Relaxed point defects in CaWN2 (P63/mmc)

Each is one defect in a periodic cell, named by the atoms that it adds and removes. Nearby atoms may have rearranged, and its site needn't be the most stable one. Unless it was free, the lattice is the bulk crystal's, which may come from another functional.

One N vacancy (Ca24N47W24, charge -3), loosely relaxed in r2SCAN:
95
Lattice="9.0432 5.2211 0 0 10.4422 0 0 0 11.4059" pbc="T T T"
N 1.502 0.873 1.583
N 0 3.475 1.584
N 3.008 3.476 1.594
N 6.032 3.486 1.594
N 1.503 6.085 1.595
N 4.529 6.091 1.596
N 7.54 6.093 1.584
N 0 8.709 1.594
N 3.011 8.71 1.596
N 6.036 8.698 1.598
N 4.513 11.31 1.595
N 7.539 11.305 1.596
W 0.003 1.739 2.843
W 1.508 4.345 2.849
W 7.541 4.354 2.849
W 3.011 1.739 2.85
W 4.525 4.35 2.853
W 0.002 6.959 2.853
W 3.018 6.96 2.851
W 6.039 6.96 2.851
W 1.506 9.576 2.85
W 4.523 9.571 2.857
W 7.543 9.564 2.851
W 6.032 12.181 2.851
N 1.494 0.877 4.102
N 0 3.464 4.103
N 3.003 3.475 4.114
N 6.033 3.485 4.106
N 1.505 6.085 4.106
N 4.53 6.092 4.106
N 7.55 6.098 4.104
N 3.009 8.706 4.106
N 6.045 8.691 4.12
N 4.515 11.314 4.106
N 7.539 11.304 4.106
N 9.042 13.935 4.115
Ca 4.528 2.621 5.72
Ca 3.027 5.224 5.718
Ca 6.07 5.246 5.739
Ca 1.5 7.82 5.72
Ca 4.514 7.843 5.719
Ca 6.014 10.442 5.72
Ca 9.042 10.393 5.738
Ca 2.968 10.468 5.736
Ca 7.539 13.039 5.718
Ca 1.492 2.603 5.774
Ca 9.042 5.237 5.775
Ca 7.561 7.817 5.786
N 1.535 4.387 7.296
N 4.53 4.359 7.299
N 3.012 6.963 7.299
N 5.98 6.97 7.3
N 1.517 9.527 7.298
N 4.506 9.58 7.302
N 7.503 9.608 7.3
N 3.057 12.195 7.297
N 6.025 12.182 7.3
N 9.04 12.17 7.299
N 7.517 14.75 7.296
W 7.481 6.063 8.515
W 9.039 8.759 8.514
W 1.54 11.291 8.499
W 3.023 3.493 8.55
W 1.514 6.092 8.562
W 4.509 6.101 8.562
W 3.005 8.696 8.563
W 6.011 8.71 8.555
W 4.52 11.322 8.563
W 7.52 11.316 8.563
W 6.029 13.914 8.562
W 9.035 13.907 8.551
N 9.037 6.963 9.705
N 3.036 1.778 9.807
N 1.55 4.358 9.813
N 4.524 4.356 9.816
N 3.011 6.964 9.825
N 5.996 6.997 9.816
N 1.484 9.532 9.808
N 4.512 9.576 9.816
N 7.488 9.58 9.815
N 6.024 12.183 9.825
N 9.039 12.176 9.816
N 7.549 14.75 9.814
Ca 1.491 2.603 11.331
Ca 9.041 5.236 11.33
Ca 7.547 7.824 11.332
Ca 4.522 2.617 11.398
Ca 3.021 5.219 11.399
Ca 6.043 5.23 11.36
Ca 1.501 7.826 11.399
Ca 4.519 7.84 11.401
Ca 6.02 10.439 11.401
Ca 9.042 10.423 11.359
Ca 2.994 10.453 11.356
Ca 7.54 13.046 11.399

One N vacancy (Ca24N47W24, charge -1, atomic moments summing to 1.7 μB), loosely relaxed in r2SCAN:
95
Lattice="9.0432 5.2211 0 0 10.4422 0 0 0 11.4059" pbc="T T T"
N 1.505 0.871 1.593
N 0 3.477 1.594
N 3.009 3.477 1.599
N 6.03 3.484 1.599
N 1.505 6.087 1.599
N 4.524 6.09 1.598
N 7.538 6.092 1.593
N 0 8.707 1.599
N 3.013 8.706 1.599
N 6.035 8.698 1.599
N 4.518 11.311 1.598
N 7.538 11.309 1.598
W 0.003 1.737 2.848
W 1.507 4.347 2.853
W 4.523 4.349 2.856
W 7.541 4.354 2.853
W 0.002 6.96 2.855
W 3.016 6.961 2.852
W 6.034 6.959 2.853
W 1.508 9.574 2.853
W 4.526 9.57 2.854
W 7.54 9.568 2.853
W 3.015 12.18 2.852
W 6.031 12.181 2.852
N 1.502 0.873 4.111
N 0 3.473 4.11
N 3.005 3.476 4.114
N 6.03 3.482 4.106
N 1.506 6.089 4.106
N 4.523 6.091 4.106
N 7.542 6.095 4.111
N 3.013 8.703 4.106
N 6.037 8.696 4.115
N 4.52 11.312 4.107
N 7.536 11.31 4.106
N 9.042 13.932 4.114
Ca 1.507 2.614 5.717
Ca 4.525 2.615 5.714
Ca 3.019 5.226 5.713
Ca 6.037 5.227 5.718
Ca 1.505 7.824 5.712
Ca 4.514 7.836 5.714
Ca 7.531 7.835 5.718
Ca 3.002 10.448 5.719
Ca 6.021 10.446 5.714
Ca 9.041 10.431 5.718
Ca 7.534 13.045 5.711
Ca 9.042 15.66 5.723
N 1.51 4.368 7.293
N 4.52 4.354 7.298
N 3.012 6.963 7.299
N 6.011 6.961 7.295
N 1.513 9.556 7.294
N 4.517 9.574 7.3
N 7.527 9.589 7.296
N 3.026 12.182 7.295
N 6.023 12.184 7.3
N 9.04 12.18 7.298
N 7.523 14.778 7.292
W 3.009 3.484 8.546
W 7.499 6.071 8.536
W 6.024 8.704 8.546
W 9.037 8.737 8.534
W 1.536 11.29 8.535
W 9.036 13.922 8.547
W 6.023 3.477 8.556
W 1.509 6.097 8.557
W 4.511 6.096 8.556
W 3.01 8.699 8.557
W 4.518 11.316 8.557
W 7.524 11.321 8.557
N 9.041 6.961 9.738
N 3.024 1.76 9.809
N 1.525 4.356 9.809
N 4.518 4.352 9.807
N 3.012 6.963 9.816
N 6.013 6.979 9.81
N 1.495 9.549 9.811
N 4.519 9.573 9.808
N 7.513 9.577 9.809
N 6.023 12.184 9.816
N 9.04 12.181 9.808
N 7.54 14.771 9.812
Ca 1.495 2.606 11.363
Ca 4.52 2.615 11.403
Ca 3.016 5.219 11.402
Ca 6.033 5.224 11.386
Ca 9.041 5.232 11.362
Ca 1.503 7.828 11.404
Ca 4.521 7.836 11.403
Ca 7.546 7.826 11.363
Ca 3.006 10.446 11.385
Ca 6.024 10.44 11.402
Ca 9.042 10.434 11.387
Ca 7.538 13.049 11.403

One N vacancy (Ca24N47W24, charge -2, atomic moments summing to 0.8 μB), loosely relaxed in r2SCAN:
95
Lattice="9.0432 5.2211 0 0 10.4422 0 0 0 11.4059" pbc="T T T"
N 1.503 0.872 1.59
N 0 3.476 1.588
N 3.009 3.477 1.595
N 6.03 3.484 1.596
N 1.504 6.088 1.596
N 4.529 6.092 1.597
N 7.54 6.092 1.588
N 0 8.708 1.595
N 3.012 8.708 1.599
N 6.036 8.697 1.599
N 4.515 11.31 1.598
N 7.539 11.305 1.597
W 0.003 1.738 2.846
W 3.013 1.739 2.852
W 1.508 4.346 2.85
W 4.525 4.35 2.853
W 7.541 4.353 2.851
W 0.002 6.96 2.854
W 3.018 6.961 2.852
W 6.039 6.96 2.852
W 1.507 9.574 2.853
W 4.527 9.569 2.856
W 7.542 9.564 2.852
W 6.032 12.18 2.852
N 1.498 0.875 4.11
N 3.009 3.479 4.113
N 6.032 3.483 4.106
N 1.506 6.088 4.106
N 4.53 6.092 4.105
N 7.546 6.098 4.106
N 3.013 8.703 4.108
N 6.048 8.69 4.12
N 9.042 8.69 4.106
N 4.52 11.312 4.108
N 7.539 11.304 4.105
N 9.041 13.932 4.114
Ca 1.507 2.623 5.729
Ca 4.53 2.618 5.717
Ca 0.002 5.187 5.731
Ca 3.031 5.232 5.714
Ca 6.061 5.237 5.734
Ca 9.031 5.222 5.739
Ca 1.502 7.823 5.718
Ca 4.524 7.836 5.716
Ca 6.027 10.435 5.717
Ca 2.997 10.452 5.721
Ca 7.534 13.034 5.715
Ca 7.566 7.812 5.785
N 3.029 1.749 7.288
N 1.535 4.388 7.291
N 4.525 4.356 7.298
N 3.014 6.971 7.3
N 5.997 6.958 7.306
N 1.506 9.557 7.289
N 4.513 9.575 7.299
N 7.523 9.595 7.304
N 6.021 12.175 7.3
N 9.039 12.175 7.299
N 7.514 14.748 7.294
W 0.023 3.536 8.528
W 3.013 3.497 8.547
W 7.491 6.041 8.533
W 1.513 11.312 8.504
W 9.025 13.915 8.549
W 1.513 6.102 8.559
W 4.51 6.101 8.561
W 3.005 8.708 8.557
W 6.017 8.704 8.553
W 4.511 11.315 8.557
W 7.523 11.312 8.561
W 6.021 13.908 8.56
N 9.031 6.966 9.721
N 3.017 1.763 9.805
N 1.542 4.366 9.814
N 4.519 4.353 9.814
N 3.01 6.969 9.818
N 5.999 6.994 9.816
N 1.488 9.556 9.805
N 4.51 9.577 9.811
N 7.494 9.577 9.814
N 6.02 12.178 9.818
N 9.039 12.181 9.813
N 7.538 14.75 9.816
Ca 1.491 2.606 11.348
Ca 9.038 5.235 11.347
Ca 7.544 7.825 11.344
Ca 4.519 2.614 11.399
Ca 3.02 5.223 11.402
Ca 6.037 5.229 11.369
Ca 1.501 7.831 11.398
Ca 4.518 7.839 11.403
Ca 2.999 10.45 11.375
Ca 6.02 10.438 11.402
Ca 9.039 10.429 11.37
Ca 7.536 13.045 11.402

One W vacancy (Ca24N48W23, charge -3, atomic moments summing to 0.9 μB), loosely relaxed in r2SCAN:
95
Lattice="9.0432 5.2211 0 0 10.4422 0 0 0 11.4059" pbc="T T T"
Ca 2.978 5.207 0.009
Ca 4.551 7.812 0.013
Ca 1.509 7.874 0.017
Ca 6.061 10.426 0.014
Ca 4.486 13.03 0.017
Ca 7.53 13.091 0.009
Ca 9.038 5.274 0.149
Ca 7.579 7.806 0.138
Ca 1.459 2.587 0.152
N 2.98 3.47 1.602
N 7.358 6.001 1.577
N 1.508 6.141 1.592
N 4.478 6.061 1.592
N 3.062 8.679 1.591
N 6.078 8.672 1.612
N 9.03 8.896 1.579
N 1.652 11.225 1.589
N 4.565 11.285 1.592
N 7.543 11.367 1.591
N 5.986 13.897 1.592
N 9.034 13.964 1.605
W 4.475 4.323 2.849
W 1.469 4.394 2.849
W 7.472 4.363 2.849
W 6.009 6.867 2.85
W 0.002 7.019 2.849
W 3.015 6.963 2.849
W 4.577 9.541 2.849
W 1.582 9.6 2.849
W 7.61 9.637 2.85
W 3.026 12.113 2.849
W 6.03 12.179 2.85
N 2.981 3.47 4.097
N 7.359 6.002 4.122
N 1.509 6.141 4.107
N 4.479 6.061 4.107
N 3.063 8.678 4.108
N 6.079 8.671 4.087
N 9.029 8.895 4.12
N 1.655 11.223 4.11
N 4.566 11.284 4.108
N 7.543 11.366 4.107
N 5.986 13.896 4.107
N 9.035 13.963 4.094
Ca 1.459 2.587 5.547
Ca 9.039 5.274 5.55
Ca 7.579 7.806 5.56
Ca 2.979 5.207 5.69
Ca 5.98 5.189 5.726
Ca 0.004 5.278 5.723
Ca 4.552 7.811 5.686
Ca 1.508 7.874 5.681
Ca 3.059 10.417 5.712
Ca 6.063 10.426 5.685
Ca 4.486 13.03 5.682
Ca 7.531 13.09 5.691
N 2.993 1.739 7.293
N 1.494 4.338 7.294
N 4.489 4.335 7.303
N 7.54 4.368 7.294
N 3.011 6.965 7.292
N 6.042 6.96 7.294
N 9.041 6.963 7.289
N 1.497 9.591 7.293
N 4.547 9.557 7.302
N 7.544 9.56 7.294
N 6.024 12.182 7.292
N 9.041 12.217 7.303
W 1.493 0.877 8.552
W 2.989 3.471 8.552
W 6.017 3.48 8.552
W 1.5 6.1 8.552
W 4.512 6.09 8.552
W 7.538 6.098 8.552
W 3.012 8.705 8.552
W 6.042 8.693 8.553
W 9.038 8.695 8.552
W 4.518 11.312 8.552
W 7.531 11.319 8.552
W 9.038 13.948 8.552
N 2.992 1.74 9.812
N 1.493 4.339 9.811
N 4.488 4.334 9.802
N 7.539 4.368 9.811
N 3.011 6.965 9.812
N 6.042 6.96 9.811
N 9.041 6.962 9.815
N 1.497 9.591 9.812
N 4.545 9.559 9.803
N 7.544 9.56 9.811
N 6.024 12.183 9.812
N 9.04 12.219 9.802
Ca 5.978 5.191 11.378
Ca 0.001 5.279 11.381
Ca 3.057 10.418 11.393

One interstitial N atom (Ca24N49W24, charge +1), loosely relaxed in r2SCAN:
97
Lattice="9.0432 5.2211 0 0 10.4422 0 0 0 11.4059" pbc="T T T"
Ca 1.494 2.573 0.011
Ca 3 5.207 0.015
Ca 5.998 5.207 0.015
Ca 1.501 7.812 0.01
Ca 4.532 7.803 0.01
Ca 7.536 7.804 0.026
Ca 6.044 10.428 0.015
Ca 9.04 10.429 0.017
Ca 4.503 13.025 0.028
Ca 7.509 13.027 0.012
N 0.827 0.824 1.562
N 3.034 3.504 1.642
N 6.024 3.49 1.624
N 1.502 6.086 1.618
N 4.5 6.095 1.62
N 7.436 6.098 1.649
N 3.023 8.68 1.599
N 6.021 8.708 1.62
N 9.005 8.727 1.643
N 2.168 11.27 1.558
N 4.605 11.321 1.65
N 7.542 11.322 1.622
N 9.03 13.893 1.596
W 1.511 9.554 2.809
W 3.142 1.829 2.935
W 1.503 4.36 2.879
W 4.524 4.378 2.885
W 7.504 4.351 2.87
W 0.002 6.966 2.865
W 3.005 6.967 2.867
W 5.985 6.967 2.884
W 8.907 7.051 2.94
W 4.551 9.567 2.871
W 7.521 9.606 2.884
W 6.061 12.191 2.886
N 1.5 0.898 4.066
N 6.036 3.495 4.128
N 1.5 6.105 4.122
N 4.497 6.105 4.134
N 7.484 6.095 4.148
N 3.013 8.72 4.103
N 6.011 8.716 4.13
N 7.551 11.33 4.134
N 9.038 13.951 4.097
N 3.027 3.523 4.158
N 9.018 8.74 4.159
N 4.558 11.314 4.151
Ca 1.502 2.613 5.726
Ca 4.53 2.62 5.749
Ca 0.003 5.232 5.736
Ca 2.996 5.232 5.736
Ca 5.999 5.221 5.731
Ca 9.037 5.231 5.704
Ca 1.5 7.843 5.701
Ca 4.504 7.835 5.719
Ca 6.042 10.444 5.734
Ca 3.003 10.453 5.7
Ca 7.54 13.059 5.719
Ca 7.51 7.841 5.751
N 1.497 4.341 7.326
N 4.499 4.344 7.322
N 7.519 4.342 7.297
N 3 6.952 7.313
N 6.01 6.95 7.312
N 9.033 6.954 7.306
N 1.498 9.564 7.293
N 4.519 9.563 7.294
N 7.541 9.566 7.321
N 3.006 12.176 7.306
N 6.031 12.174 7.311
N 9.038 12.173 7.315
W 3.01 8.682 8.542
W 1.496 11.301 8.546
W 4.519 11.299 8.549
W 9.025 13.903 8.544
W 2.999 3.467 8.572
W 1.495 6.081 8.574
W 4.504 6.079 8.569
W 7.515 6.078 8.55
W 6.032 8.684 8.555
W 9.033 8.689 8.573
W 7.529 11.303 8.57
W 6.002 13.905 8.558
N 1.496 4.329 9.834
N 4.504 4.331 9.824
N 6.025 6.944 9.816
N 9.03 6.946 9.809
N 3.008 6.953 9.819
N 1.499 9.541 9.783
N 4.569 9.528 9.775
N 7.533 9.554 9.824
N 3.006 12.166 9.808
N 6.011 12.166 9.818
N 9.031 12.174 9.821
N 7.47 14.75 9.778
Ca 3.097 10.338 11.224
Ca 8.949 15.556 11.226

One interstitial N atom (Ca24N49W24, charge +3), loosely relaxed in r2SCAN:
97
Lattice="9.0432 5.2211 0 0 10.4422 0 0 0 11.4059" pbc="T T T"
N 3.029 3.468 1.596
N 6.061 3.499 1.606
N 1.521 6.057 1.593
N 4.544 6.062 1.597
N 7.504 6.134 1.592
N 3.071 8.588 1.566
N 0.023 8.654 1.594
N 6.005 8.731 1.594
N 8.974 8.808 1.57
N 4.521 11.33 1.596
N 7.522 11.345 1.599
N 1.519 11.309 1.669
N 0.713 0.414 2.837
W 0.017 6.933 2.85
W 3.102 12.228 2.85
W 7.537 14.782 2.849
W 4.548 4.344 2.85
W 1.508 4.366 2.851
W 3.059 6.854 2.85
W 6.013 6.985 2.85
W 8.871 7.302 2.85
W 1.72 9.255 2.851
W 4.535 9.559 2.85
W 7.47 9.662 2.851
W 6.035 12.206 2.851
N 1.52 11.306 4.028
N 3.029 3.469 4.105
N 6.062 3.499 4.094
N 1.521 6.057 4.108
N 4.545 6.062 4.103
N 7.507 6.133 4.107
N 3.072 8.588 4.136
N 0.023 8.657 4.106
N 6.005 8.73 4.107
N 8.976 8.808 4.131
N 4.522 11.33 4.105
N 7.522 11.345 4.102
Ca 4.533 2.619 5.723
Ca 3.021 5.212 5.718
Ca 6.027 5.22 5.728
Ca 9.018 5.209 5.748
Ca 1.51 7.799 5.748
Ca 4.544 7.806 5.743
Ca 7.507 7.852 5.748
Ca 6.024 10.454 5.719
Ca 9.033 10.475 5.742
Ca 7.535 13.05 5.728
Ca 1.498 2.634 5.752
Ca 3.032 10.42 5.752
N 3.007 1.736 7.294
N 4.52 4.347 7.305
N 7.531 4.348 7.304
N 1.502 4.351 7.301
N 3.017 6.952 7.307
N 6.031 6.954 7.311
N 9.038 6.963 7.297
N 1.504 9.569 7.298
N 4.519 9.568 7.302
N 7.528 9.581 7.306
N 6.023 12.184 7.305
N 9.038 12.189 7.311
W 1.499 0.869 8.553
W 3.006 3.479 8.553
W 6.022 3.48 8.553
W 1.502 6.09 8.553
W 4.517 6.085 8.554
W 7.533 6.09 8.553
W 3.01 8.697 8.553
W 6.023 8.703 8.553
W 9.034 8.705 8.553
W 4.514 11.311 8.552
W 7.526 11.317 8.553
W 9.037 13.926 8.553
N 3.006 1.737 9.812
N 4.518 4.347 9.801
N 7.53 4.349 9.802
N 1.5 4.352 9.804
N 3.017 6.951 9.8
N 6.03 6.955 9.795
N 9.038 6.963 9.808
N 1.504 9.569 9.808
N 4.518 9.569 9.804
N 7.528 9.581 9.799
N 6.023 12.185 9.801
N 9.036 12.19 9.795
Ca 1.5 2.633 11.353
Ca 4.534 2.618 11.383
Ca 3.022 5.21 11.389
Ca 6.027 5.221 11.377
Ca 9.018 5.207 11.356
Ca 1.511 7.798 11.358
Ca 4.545 7.806 11.364
Ca 7.508 7.851 11.358
Ca 3.033 10.419 11.353
Ca 6.024 10.454 11.387
Ca 9.033 10.475 11.364
Ca 7.535 13.05 11.377

One interstitial N atom (Ca24N49W24, charge -1), loosely relaxed in r2SCAN:
97
Lattice="9.0432 5.2211 0 0 10.4422 0 0 0 11.4059" pbc="T T T"
Ca 4.494 2.607 0.012
Ca 3.031 5.228 0.029
Ca 6.022 5.212 0.013
Ca 1.509 7.823 0.019
Ca 4.534 7.829 0.012
Ca 3.006 10.432 0.014
Ca 5.998 10.448 0.031
Ca 9.035 10.456 0.043
Ca 7.518 13.044 0.018
N 3.007 3.464 1.604
N 1.513 6.071 1.616
N 4.524 6.079 1.617
N 7.529 6.068 1.586
N 3.018 8.675 1.61
N 6.025 8.685 1.605
N 9.037 8.68 1.587
N 1.502 11.289 1.585
N 4.509 11.299 1.617
N 7.52 11.291 1.616
N 6.015 13.897 1.609
N 9.037 13.892 1.589
W 9.04 6.929 2.83
W 1.507 9.531 2.841
W 7.53 14.753 2.841
W 1.505 4.324 2.853
W 4.526 4.331 2.865
W 3.016 6.935 2.873
W 6.026 6.938 2.853
W 7.533 9.544 2.853
W 4.514 9.552 2.865
W 9.04 12.137 2.858
W 3.014 12.158 2.851
W 6.022 12.156 2.873
N 3.03 3.47 4.102
N 1.493 6.045 4.127
N 7.53 6.041 4.081
N 4.526 6.072 4.126
N 3.001 8.677 4.124
N 6.005 8.691 4.104
N 9.038 8.664 4.072
N 1.502 11.26 4.079
N 4.506 11.293 4.126
N 7.54 11.266 4.127
N 9.038 13.829 4.076
N 6.03 13.897 4.124
Ca 1.557 2.541 5.61
Ca 7.472 7.762 5.629
Ca 9.034 15.499 5.574
Ca 3.014 5.2 5.731
Ca 6.036 5.195 5.733
Ca 1.499 7.766 5.732
Ca 4.515 7.817 5.731
Ca 2.993 10.417 5.739
Ca 6.015 10.42 5.73
Ca 4.515 13.039 5.736
Ca 7.531 12.986 5.729
Ca 9.037 10.304 5.778
N 0.004 2.669 7.029
N 9.038 6.511 7.174
N 2.995 1.732 7.324
N 4.516 4.353 7.32
N 3.025 6.967 7.331
N 6.029 6.95 7.325
N 1.517 9.514 7.317
N 4.512 9.573 7.322
N 6.003 12.187 7.33
N 9.035 12.171 7.334
N 7.507 14.737 7.317
N 1.564 4.476 7.392
N 7.465 9.693 7.39
W 3.006 3.504 8.579
W 6.006 3.477 8.581
W 7.506 6.024 8.563
W 1.529 6.139 8.613
W 4.522 6.098 8.585
W 3.013 8.699 8.582
W 6.015 8.723 8.58
W 1.517 11.245 8.563
W 4.497 11.319 8.585
W 7.492 11.361 8.613
W 9.03 13.909 8.58
W 9.033 8.905 8.653
N 9.035 6.986 9.743
N 4.517 4.352 9.836
N 6.03 6.949 9.83
N 3.033 6.982 9.85
N 1.503 9.557 9.835
N 4.508 9.573 9.835
N 2.995 12.17 9.83
N 5.992 12.203 9.849
N 7.521 14.778 9.835
N 1.541 4.412 9.889
N 7.482 9.634 9.888
N 9.034 12.208 9.856
Ca 1.487 2.609 11.38
Ca 9.035 5.224 11.382
Ca 7.542 7.829 11.377

One interstitial N atom (Ca24N49W24, charge -2, atomic moments summing to 0.8 μB), loosely relaxed in r2SCAN:
97
Lattice="9.0432 5.2211 0 0 10.4422 0 0 0 11.4059" pbc="T T T"
Ca 0.01 5.22 0.019
Ca 6.016 5.217 0.019
Ca 1.502 7.842 0.02
Ca 4.524 7.843 0.016
Ca 7.541 7.822 0.02
Ca 7.526 13.044 0.016
N 2.993 1.742 0.847
N 1.503 6.115 1.61
N 4.528 6.122 1.611
N 7.511 6.081 1.61
N 3.015 8.692 1.619
N 6.05 8.685 1.609
N 9.037 8.705 1.62
N 7.563 11.301 1.609
N 6.038 13.926 1.62
N 9.019 13.901 1.611
N 3.026 3.759 1.686
N 1.267 11.163 1.691
N 4.761 11.177 1.674
W 2.998 1.743 2.66
W 1.511 4.407 2.877
W 4.534 4.412 2.882
W 8.993 6.93 2.88
W 0.001 6.957 2.873
W 3.017 6.981 2.878
W 6.031 6.962 2.873
W 1.458 9.53 2.883
W 4.57 9.541 2.875
W 7.553 9.561 2.876
W 6.082 12.156 2.877
W 7.519 14.78 2.879
N 3.017 3.509 4.111
N 1.498 6.107 4.136
N 4.533 6.112 4.137
N 7.515 6.091 4.137
N 3.016 8.696 4.125
N 6.04 8.684 4.135
N 9.039 8.704 4.122
N 1.482 11.294 4.113
N 4.542 11.3 4.107
N 7.558 11.309 4.136
N 6.034 13.923 4.126
N 9.031 13.901 4.138
Ca 4.518 13.049 5.65
Ca 1.509 2.609 5.653
Ca 0.002 5.218 5.705
Ca 3.015 5.225 5.696
Ca 6.027 5.216 5.706
Ca 1.51 7.833 5.706
Ca 4.519 7.835 5.706
Ca 7.538 7.83 5.705
Ca 3.015 10.445 5.65
Ca 6.032 10.44 5.693
Ca 7.531 13.052 5.707
Ca 9.038 15.659 5.697
N 3.012 1.74 7.237
N 7.528 4.347 7.296
N 1.506 4.355 7.281
N 4.519 4.354 7.282
N 3.013 6.967 7.295
N 6.027 6.962 7.299
N 9.038 6.958 7.281
N 1.501 9.57 7.282
N 4.524 9.572 7.282
N 7.538 9.57 7.294
N 6.029 12.179 7.282
N 9.041 12.182 7.299
W 1.505 0.871 8.514
W 3.011 3.479 8.514
W 6.02 3.479 8.539
W 1.505 6.1 8.547
W 4.514 6.099 8.547
W 7.525 6.086 8.547
W 3.01 8.707 8.537
W 6.031 8.7 8.546
W 9.041 8.701 8.535
W 4.513 11.316 8.514
W 7.537 11.308 8.547
W 9.03 13.922 8.547
N 3.012 1.74 9.688
N 7.517 4.341 9.804
N 1.511 4.371 9.78
N 4.512 4.366 9.784
N 9.027 6.946 9.78
N 3.012 6.982 9.803
N 6.027 6.961 9.815
N 1.487 9.569 9.783
N 4.537 9.569 9.781
N 7.552 9.561 9.802
N 6.036 12.17 9.783
N 9.041 12.183 9.815
Ca 1.428 2.657 11.344
Ca 3.014 5.247 11.398
Ca 9.021 5.208 11.399
Ca 3.016 10.359 11.357
Ca 6.052 10.428 11.394
Ca 4.588 13.09 11.366

One interstitial Ca atom (Ca25N48W24, charge +2), loosely relaxed in r2SCAN:
97
Lattice="9.0432 5.2211 0 0 10.4422 0 0 0 11.4059" pbc="T T T"
Ca 0.017 0.01 0.01
Ca 3.013 5.2 0.01
Ca 6.08 5.276 0.022
Ca 1.483 7.758 0.023
Ca 4.544 7.756 0.02
Ca 7.458 7.847 0.023
Ca 6.011 10.451 0.014
Ca 8.989 10.501 0.023
Ca 7.61 13.07 0.019
Ca 3.006 1.74 0.548
N 1.505 6.07 1.611
N 4.526 6.07 1.611
N 7.552 6.103 1.611
N 0.019 8.707 1.611
N 3.014 8.665 1.619
N 6.009 8.708 1.611
N 9.013 8.718 1.62
N 7.52 11.325 1.611
N 6.06 13.94 1.62
N 3.016 3.505 1.685
N 1.484 11.297 1.687
N 4.544 11.3 1.684
W 1.495 4.361 2.88
W 4.538 4.36 2.88
W 3.017 6.945 2.865
W 0.003 6.959 2.861
W 6.032 6.96 2.861
W 9.027 6.966 2.881
W 1.507 9.552 2.881
W 4.526 9.553 2.88
W 7.526 9.577 2.866
W 6.047 12.187 2.88
W 7.551 14.798 2.865
W 3.016 12.181 3.06
N 6.043 3.488 4.117
N 1.5 6.092 4.113
N 4.529 6.093 4.112
N 7.53 6.095 4.113
N 0.001 8.692 4.112
N 3.014 8.684 4.117
N 6.027 8.694 4.112
N 9.028 8.709 4.117
N 7.542 11.316 4.113
N 1.477 0.852 4.173
N 3.014 3.514 4.172
N 4.551 11.294 4.173
Ca 1.498 2.615 5.73
Ca 4.528 2.615 5.731
Ca 0.002 5.224 5.701
Ca 3.014 5.241 5.71
Ca 6.024 5.223 5.701
Ca 9.024 5.21 5.71
Ca 1.502 7.833 5.701
Ca 4.523 7.833 5.7
Ca 7.533 7.827 5.701
Ca 3.012 10.432 5.73
Ca 6.044 10.432 5.711
Ca 7.535 13.049 5.7
N 3.012 1.74 7.3
N 7.527 4.348 7.293
N 1.507 4.362 7.292
N 4.517 4.361 7.294
N 3.011 6.969 7.293
N 6.025 6.962 7.292
N 9.032 6.954 7.293
N 1.494 9.569 7.293
N 4.53 9.568 7.293
N 7.54 9.568 7.293
N 6.035 12.176 7.294
N 9.04 12.183 7.292
W 1.49 0.864 8.541
W 3.01 3.495 8.54
W 6.037 3.489 8.526
W 1.504 6.109 8.539
W 4.514 6.108 8.54
W 7.517 6.082 8.539
W 3.01 8.687 8.525
W 6.039 8.696 8.539
W 9.024 8.711 8.524
W 4.528 11.307 8.541
W 7.544 11.303 8.54
W 9.023 13.918 8.54
N 3.01 1.741 9.774
N 1.489 4.419 9.768
N 4.534 4.415 9.771
N 7.534 4.351 9.806
N 8.975 6.942 9.769
N 3.013 6.962 9.806
N 6.027 6.96 9.793
N 1.456 9.527 9.771
N 4.571 9.524 9.769
N 7.533 9.572 9.806
N 6.093 12.162 9.77
N 9.042 12.183 9.793
Ca 1.13 2.829 11.188
Ca 3.019 10.012 11.191
Ca 4.891 13.262 11.195
